Relaxed structures: Cmc21 Al4CO4(010) on C2/c SrAl4O7(100)

1 cell of Al4CO4(010) on 1 of SrAl4O7(100), with [100] along [001]; the film is strained by −0.7% and −3.5% in the plane and +2.3% along its normal. The learned potential PET-MAD placed the film on the substrate, for up to three pairs of terminations. DFT then relaxed up to 6 Å on each side of the interface, with the rest of the substrate held and the rest of the film rigid, and the same atoms of each slab alone.

The interface (64 Al, 10 C, 82 O and 6 Sr atoms), relaxed in r2SCAN+rVV10:
162
Lattice="5.5341 0 0 0 9.0115 0 0 0 53.76" pbc="T T F"
O 3.358 8.813 6.793
Sr 4.38 6.594 7.082
O 5.155 2.238 7.761
O 3.278 4.504 7.753
Al 4.396 0.752 7.892
O 0.365 4.993 7.914
Al 2.046 8.602 8.05
Al 4.732 3.768 8.371
O 2.351 6.946 8.398
Al 1.942 5.258 8.536
O 0.226 8.619 8.508
O 2.951 0.815 8.966
O 4.585 3.908 10.207
O 1.818 4.798 10.248
Al 0.209 8.197 10.394
Al 2.981 0.793 10.696
O 5.219 6.613 10.866
O 4.569 0.251 11.143
Al 3.043 3.896 11.144
Al 0.226 4.976 11.06
O 1.743 8.633 11.113
O 2.549 2.282 11.411
Sr 0.548 1.714 12.633
O 0.548 4.277 12.633
O 3.315 4.734 12.633
Sr 3.315 7.298 12.633
O 2.1 0.35 14.12
O 4.867 8.661 14.12
O 4.215 2.335 14.198
Al 3.673 3.968 14.154
Al 0.906 5.043 14.154
O 1.448 6.676 14.198
Al 3.674 0.784 14.738
Al 0.907 8.228 14.738
O 2.083 4.002 15.011
O 4.85 5.009 15.011
O 3.581 0.504 16.505
O 0.814 8.508 16.505
Al 1.991 3.722 16.778
Al 4.758 5.29 16.778
O 1.449 2.171 17.318
O 4.216 6.841 17.318
Al 1.992 0.538 17.362
O 3.564 4.156 17.396
O 0.797 4.856 17.396
Al 4.759 8.474 17.362
O 5.116 0.229 18.883
Sr 5.116 2.792 18.883
Sr 2.349 6.22 18.883
O 2.349 8.783 18.883
O 1.093 4.291 20.221
O 0.436 6.876 20.319
Al 2.78 0.558 20.373
O 3.154 2.266 20.42
Al 5.493 8.516 20.426
O 3.729 5.141 20.864
Al 5.5 5.373 20.954
O 1.241 0.395 21.212
Al 2.219 3.449 21.273
O 3.969 8.699 21.361
O 0.753 2.691 22.26
Al 3.638 5.481 22.646
O 5.427 5.236 22.785
Al 1.026 1.06 22.857
O 2.552 4.166 22.958
Al 3.834 8.584 23.235
O 3.156 6.947 23.395
O 0.017 8.796 23.477
O 2.628 0.837 23.585
Al 0.88 3.851 23.613
Sr 1.052 7.03 24.689
O 0.824 2.067 24.762
O 0.817 4.671 25.161
Al 2.411 1.139 25.45
C 3.867 8.949 25.715
Al 5.309 1.092 25.886
O 1.159 0.155 26.547
Al 1.04 3.573 26.473
O 2.566 2.653 26.583
O 5.25 2.519 27.008
Al 3.839 7.848 27.131
O 1.084 4.708 27.835
Al 3.772 2.87 27.873
O 2.467 7.134 27.944
O 5.233 7.096 27.874
Al 1.071 8.282 28.092
Al 5.325 5.5 28.746
Al 2.319 5.535 28.782
O 3.706 1.49 29.032
C 3.808 4.454 29.024
C 0.973 8.982 29.889
O 1.031 5.982 30.005
Al 5.019 1.063 30.22
Al 2.456 1.055 30.253
Al 3.757 3.688 30.772
O 2.331 2.632 31.093
O 5.169 2.631 31.094
Al 0.985 7.423 31.088
O 3.752 0.257 31.179
O 3.753 4.764 32.139
Al 0.982 2.915 32.23
O 2.332 7.136 32.226
O 5.171 7.139 32.227
Al 3.751 8.197 32.544
Al 2.474 5.557 33.083
Al 5.031 5.56 33.082
O 0.985 1.497 33.353
C 0.984 4.473 33.377
O 3.752 6.005 34.314
C 3.751 8.981 34.291
Al 2.263 1.054 34.585
Al 5.241 1.053 34.585
Al 0.983 3.691 35.123
O 2.402 2.631 35.443
O 5.098 2.632 35.441
Al 3.752 7.423 35.437
O 0.985 0.257 35.528
O 0.986 4.764 36.488
Al 3.749 2.915 36.579
O 2.404 7.139 36.575
O 5.099 7.136 36.575
Al 0.984 8.197 36.893
Al 2.264 5.56 37.431
Al 5.241 5.557 37.432
O 3.752 1.497 37.702
C 3.751 4.473 37.726
C 0.984 8.981 38.639
O 0.985 6.005 38.663
Al 2.474 1.053 38.934
Al 5.03 1.054 38.934
Al 3.75 3.691 39.472
O 2.331 2.632 39.79
O 5.169 2.631 39.792
Al 0.985 7.423 39.786
O 3.752 0.257 39.877
O 3.753 4.764 40.837
Al 0.982 2.915 40.928
O 2.332 7.136 40.923
O 5.171 7.139 40.924
Al 3.751 8.197 41.242
Al 2.463 5.551 41.761
Al 5.042 5.553 41.759
C 0.984 4.47 42.099
O 0.984 1.539 42.171
O 3.753 6.023 42.935
C 3.751 0.069 42.956
Al 2.265 1.125 43.404
Al 5.237 1.126 43.403
Al 0.983 3.791 43.907
Al 3.75 7.462 43.974
O 2.425 2.729 44.212
O 5.076 2.728 44.213
O 0.983 0.415 44.507
O 2.447 7.178 45.05
O 5.051 7.18 45.053
Al 3.75 3.42 45.173
O 0.981 4.832 45.298
Al 0.983 7.959 45.501
Al 2.283 5.73 46.178
Al 5.217 5.731 46.183
C 3.748 4.66 46.515
O 0.984 6.78 46.968

The strained slab of Cmc21 Al4CO4(010) alone (40 Al, 10 C and 40 O atoms), relaxed in r2SCAN+rVV10:
90
Lattice="5.5341 0 0 0 9.0115 0 0 0 35.84" pbc="T T F"
O 0.976 2.284 6.958
C 3.736 0.164 7.398
Al 2.269 1.234 7.747
Al 5.204 1.238 7.738
Al 0.97 3.45 8.411
O 0.965 0.355 8.641
Al 3.741 7.943 8.755
O 2.425 2.673 8.888
O 5.029 2.691 8.856
O 0.974 4.917 9.411
O 2.411 7.234 9.699
O 5.069 7.235 9.703
Al 3.738 2.967 9.949
Al 0.974 8.299 10.012
Al 2.253 5.635 10.511
Al 5.23 5.636 10.512
O 3.749 1.535 10.996
C 3.742 4.586 10.965
O 0.975 6.053 11.752
C 0.98 8.983 11.824
Al 2.462 1.055 12.164
Al 5.033 1.055 12.165
Al 3.745 3.713 12.683
O 2.326 2.636 13.003
O 5.164 2.635 13.005
Al 0.98 7.428 12.999
O 3.747 0.262 13.089
O 3.748 4.768 14.05
Al 0.978 2.92 14.141
O 2.327 7.141 14.136
O 5.167 7.143 14.137
Al 3.746 8.201 14.454
Al 2.469 5.561 14.994
Al 5.026 5.564 14.993
O 0.98 1.502 15.264
C 0.979 4.478 15.288
O 3.747 6.009 16.225
C 3.746 8.985 16.201
Al 2.258 1.058 16.496
Al 5.236 1.058 16.495
Al 0.979 3.696 17.034
Al 3.747 7.428 17.348
O 0.98 0.262 17.438
O 2.397 2.635 17.353
O 5.093 2.636 17.352
O 0.981 4.768 18.398
Al 3.745 2.92 18.489
O 2.4 7.143 18.486
O 5.094 7.141 18.485
Al 0.979 8.201 18.803
Al 2.259 5.564 19.341
Al 5.236 5.561 19.342
O 3.747 1.502 19.613
C 3.746 4.478 19.637
C 0.979 8.985 20.55
O 0.98 6.009 20.573
Al 2.469 1.058 20.844
Al 5.025 1.058 20.845
Al 3.746 3.696 21.383
O 2.326 2.636 21.701
O 5.164 2.635 21.702
Al 0.98 7.428 21.696
O 3.747 0.262 21.787
O 3.748 4.768 22.747
Al 0.978 2.92 22.838
O 2.327 7.141 22.834
O 5.167 7.143 22.835
Al 3.746 8.201 23.152
Al 2.458 5.556 23.672
Al 5.037 5.557 23.67
C 0.979 4.474 24.01
O 0.979 1.544 24.082
O 3.748 6.028 24.845
C 3.746 0.074 24.867
Al 2.261 1.129 25.315
Al 5.232 1.13 25.313
Al 0.978 3.795 25.818
Al 3.746 7.466 25.884
O 2.42 2.734 26.123
O 5.071 2.733 26.124
O 0.978 0.419 26.418
O 2.442 7.182 26.96
O 5.046 7.184 26.964
Al 3.745 3.424 27.084
O 0.976 4.836 27.208
Al 0.979 7.963 27.411
Al 2.278 5.734 28.089
Al 5.212 5.735 28.093
C 3.744 4.665 28.426
O 0.979 6.784 28.879
